Relaxed surfaces of Pb4TiIr3O14 (R-3m)

Miller indices refer to the conventional cell with roughly a = 7.3 Å, c = 17.7 Å. A slab's termination, or an adsorbate's site, needn't be the most stable one. Unless it was free, the lattice is the bulk crystal's, which may come from another functional.

A (10-11) slab (6 Ir, 28 O, 8 Pb and 2 Ti atoms), relaxed in r2SCAN with the first 18 atoms held:
44
Lattice="7.2415 0 0 -3.6207 6.3781 0 0 0 25.103" pbc="T T F"
O 1.441 1.294 10.917
O 5.8 1.294 10.917
O 0 3.84 10.869
Ti 0 0 11.349
Pb 3.621 0 11.349
Ir -1.81 3.189 11.349
Ir 1.81 3.189 11.349
O 3.621 2.538 11.828
O -2.18 5.085 11.781
O 2.18 5.085 11.781
O 0 0.475 13.275
O -1.482 2.999 13.295
O 1.482 2.999 13.295
O 3.621 0.081 13.589
Ir 0 2.161 14.311
Pb 3.621 2.161 14.311
Pb -1.81 5.35 14.311
Pb 1.81 5.35 14.311
O 3.621 2.578 7.444
O 0 2.168 7.519
O -2.159 5.079 7.479
O 2.159 5.079 7.479
Pb 1.769 1.064 8.338
Pb 5.472 1.064 8.338
Pb 0 4.205 8.358
Ir 3.621 4.216 8.381
O 0 6.332 9.079
O 2.134 3.387 9.434
O 5.108 3.387 9.434
O 3.621 5.895 9.481
O 1.502 1.297 15.304
O 5.739 1.297 15.304
O 0 3.895 15.278
O 3.621 4.292 15.335
O 3.621 1.826 16.849
O -1.388 5.694 16.991
O 1.388 5.694 16.991
Ti 0 4.267 17.078
Ir 1.752 1.205 17.212
Ir 5.49 1.205 17.212
Pb 3.621 4.319 17.536
O -1.408 3.124 17.602
O 1.408 3.124 17.602
O 0 0.725 17.773

A (0001) slab (12 Ir, 56 O, 16 Pb and 4 Ti atoms), relaxed in r2SCAN with the first 38 atoms held:
88
Lattice="7.2415 0 0 0 12.5426 0 0 0 26.7517" pbc="T T F"
Ir 0 2.09 11.443
Pb 3.621 2.09 11.443
Ir 1.81 5.226 11.443
Ir 5.431 5.226 11.443
Pb 0 8.362 11.443
Ir 3.621 8.362 11.443
Ir 1.81 11.497 11.443
Ir 5.431 11.497 11.443
O 1.482 0.856 11.901
O 5.759 0.856 11.901
O 3.621 4.56 11.901
O 2.138 7.127 11.901
O 5.103 7.127 11.901
O 0 10.831 11.901
O 0 2.517 13.376
O 1.441 5.013 13.376
O 5.8 5.013 13.376
O 3.621 8.788 13.376
O 2.18 11.284 13.376
O 5.062 11.284 13.376
O 3.621 2.09 13.646
O 0 8.362 13.646
Pb 1.81 1.045 14.456
Pb 5.431 1.045 14.456
Ti 0 4.181 14.456
Pb 3.621 4.181 14.456
Pb 1.81 7.317 14.456
Pb 5.431 7.317 14.456
Pb 0 10.452 14.456
Ti 3.621 10.452 14.456
O 0 0 15.267
O 3.621 6.271 15.267
O 1.441 3.349 15.537
O 5.8 3.349 15.537
O 0 5.845 15.537
O 2.18 9.62 15.537
O 5.062 9.62 15.537
O 3.621 12.116 15.537
Pb 1.915 2.844 7.199
Pb 5.326 2.844 7.199
O 3.621 6.196 7.189
O 1.475 0.684 7.42
O 5.766 0.684 7.42
O 3.621 10.782 7.67
O 0 3.654 7.789
Pb 0 5.897 8.424
Pb 3.621 0.054 8.547
Ti 0 0.26 8.533
Pb 1.834 9.496 8.461
Pb 5.408 9.496 8.461
O 3.621 2.112 8.885
Ti 3.621 6.246 8.854
O 0 8.263 9.34
O 3.621 8.082 9.428
O 2.07 5.424 9.479
O 5.171 5.424 9.479
O 1.44 11.641 9.479
O 5.801 11.641 9.479
O 0 1.612 9.598
O 3.621 12.159 10.91
O 0 5.908 10.983
O 2.122 9.589 10.956
O 5.12 9.589 10.956
O 1.473 3.334 11.098
O 5.768 3.334 11.098
O 3.621 3.799 16.922
O 1.48 7.531 16.94
O 5.762 7.531 16.94
O 2.164 1.225 16.965
O 5.078 1.225 16.965
O 0 10.023 16.964
Ir 1.859 9.438 17.4
Ir 5.382 9.438 17.4
Ir 3.621 12.477 17.407
Ir 1.826 3.126 17.471
Ir 5.416 3.126 17.471
Ir 0 6.296 17.466
Pb 0 0.029 17.617
Pb 3.621 6.259 17.634
O 0 2.486 17.697
O 1.452 5.026 17.715
O 5.789 5.026 17.715
O 3.621 8.861 17.955
O 2.225 11.256 17.965
O 5.016 11.256 17.965
O 2.417 2.809 19.104
O 4.825 2.809 19.104
O 0 7.017 19.081

A (20-25) slab (15 Ir, 70 O, 20 Pb and 5 Ti atoms), relaxed in r2SCAN with the first 44 atoms held:
110
Lattice="7.2415 0 0 -3.6207 15.9527 0 0 0 26.3963" pbc="T T F"
O 0 3.743 11.104
Ir 1.81 2.961 11.307
Ir 5.431 2.961 11.307
Ir 0 10.937 11.307
Pb 3.621 10.937 11.307
O 3.621 2.178 11.51
O -1.482 9.783 11.94
O 1.482 9.783 11.94
O 3.621 15.679 12.088
O 0 15.195 12.233
O 2.18 4.56 12.412
O 5.062 4.56 12.412
Pb 0 5.922 12.491
Ti 3.621 5.922 12.491
Pb -1.81 13.898 12.491
Pb 1.81 13.898 12.491
O 2.18 7.283 12.571
O 5.062 7.283 12.571
O 3.621 12.601 12.75
O 0 12.118 12.895
O 1.482 2.061 13.043
O 5.759 2.061 13.043
O 3.621 9.665 13.472
Ir 0 0.906 13.676
Pb 3.621 0.906 13.676
Ir -1.81 8.883 13.676
Ir 1.81 8.883 13.676
O 0 8.1 13.879
O -2.138 15.704 14.309
O 2.138 15.704 14.309
O 3.621 5.648 14.457
O 0 5.165 14.602
O -1.441 10.482 14.781
O 1.441 10.482 14.781
Pb 1.81 3.867 14.86
Pb 5.431 3.867 14.86
Ti 0 11.844 14.86
Pb 3.621 11.844 14.86
O -1.441 13.205 14.94
O 1.441 13.205 14.94
O 3.621 2.57 15.119
O 0 2.087 15.264
O 2.138 7.983 15.412
O 5.103 7.983 15.412
O 0 3.193 7.384
Pb 3.621 10.246 7.448
O 3.621 3.769 7.469
O -1.457 8.977 7.673
O 1.457 8.977 7.673
O -1.382 11.627 7.703
O 1.382 11.627 7.703
O 3.621 0.825 7.832
Pb 1.869 2.174 7.94
Pb 5.373 2.174 7.94
Ti 0 10.022 7.927
O 0 0.28 8.223
O 2.193 6.118 8.316
O 5.049 6.118 8.316
Pb 0 5.01 8.844
O 0 13.71 8.802
Ir 3.621 5.022 8.925
Ir -1.751 12.907 9.011
Ir 1.751 12.907 9.011
O 3.621 12.241 9.17
O 3.621 9.398 9.544
O 2.14 3.863 9.602
O 5.101 3.863 9.602
Pb 1.868 7.934 9.785
Pb 5.373 7.934 9.785
O 0 9.739 9.764
Ti 3.621 15.924 9.932
Pb 0 15.869 9.964
O -2.147 14.529 10.095
O 2.147 14.529 10.095
O 1.468 1.388 10.154
O 5.774 1.388 10.154
O 0 6.769 10.28
O 3.621 6.202 10.502
O -1.502 12.123 10.745
O 1.502 12.123 10.745
O 0 15.544 15.835
Ir -1.81 14.757 16.024
Ir 1.81 14.757 16.024
Pb 0 6.975 16.112
Ir 3.621 6.998 16.134
O 3.621 13.995 16.258
O 0 11.371 16.77
O 2.202 6.058 17.018
O 5.04 6.058 17.018
O 1.42 0.379 17.11
O 5.821 0.379 17.11
Ti 0 1.545 17.082
O 3.621 11.194 17.088
Pb -1.815 9.804 17.323
Pb 1.815 9.804 17.323
Pb 3.621 1.434 17.495
O 0 5.02 17.586
O 3.621 8.333 17.563
O 0 8.562 17.671
O -1.373 13.831 17.726
O 1.373 13.831 17.726
Ir 1.802 4.424 17.786
Ir 5.44 4.424 17.786
O 3.621 3.925 18.046
O 1.329 2.655 18.076
O 5.912 2.655 18.076
Ir 0 12.554 18.214
Pb 3.621 12.924 18.482
O -1.408 11.468 18.894
O 1.408 11.468 18.894

A (10-14) slab (9 Ir, 42 O, 12 Pb and 3 Ti atoms), relaxed in r2SCAN with the first 30 atoms held:
66
Lattice="7.2415 0 0 0 10.3067 0 0 0 25.7393" pbc="T T F"
O 2.18 4.174 11.017
O 5.062 4.174 11.017
O 1.482 1.597 11.056
O 5.759 1.597 11.056
Ir 0 0.328 11.407
Pb 3.621 0.328 11.407
Pb 0 5.481 11.407
Ti 3.621 5.481 11.407
O 2.18 6.788 11.797
O 5.062 6.788 11.797
O 1.482 9.365 11.757
O 5.759 9.365 11.757
O 0 1.112 13.224
O 3.621 1.615 13.193
Pb 1.81 2.937 13.24
Pb 5.431 2.937 13.24
Ir 1.81 8.091 13.24
Ir 5.431 8.091 13.24
O 3.621 8.899 13.222
O 0 4.259 13.286
O 3.621 4.763 13.256
O 0 7.282 13.258
O 2.138 6.816 14.723
O 5.103 6.816 14.723
O 1.441 9.393 14.683
O 5.8 9.393 14.683
Ti 0 0.393 15.073
Pb 3.621 0.393 15.073
Pb 0 5.547 15.073
Ir 3.621 5.547 15.073
O 0.092 9.679 6.834
Pb 3.56 0.639 7.421
Pb 7.201 5.24 7.506
O 5.219 6.494 7.724
Ti 0.027 0.512 8.039
O 5.101 3.978 7.992
O 1.552 1.583 8.091
Ir 3.79 5.274 8.141
O 5.646 1.412 8.153
O 2.25 4.194 8.187
O 3.465 9.323 8.996
O 0.312 6.781 9.097
O 0.002 3.648 9.444
Pb 5.453 7.981 9.475
O 3.618 2.059 9.55
Ir 5.43 2.827 9.567
Ir 1.83 2.883 9.594
O 3.416 6.39 9.577
O 0.054 9.741 9.628
Pb 1.801 8.142 9.788
O 1.505 1.814 15.301
O 5.783 1.854 15.311
O 5.106 4.275 15.344
O 2.158 4.27 15.367
O 3.648 2.223 16.644
O 0.022 3.775 16.653
Pb 2.054 7.959 16.669
Ir 1.939 2.948 16.846
Ir 5.55 3.041 16.835
O 3.55 6.319 16.834
O 7.151 10.229 16.774
O 0.219 7.019 16.876
Pb 5.656 8.453 17.009
O 3.387 9.482 17.006
O 1.572 2.959 18.494
O 5.224 2.955 18.491
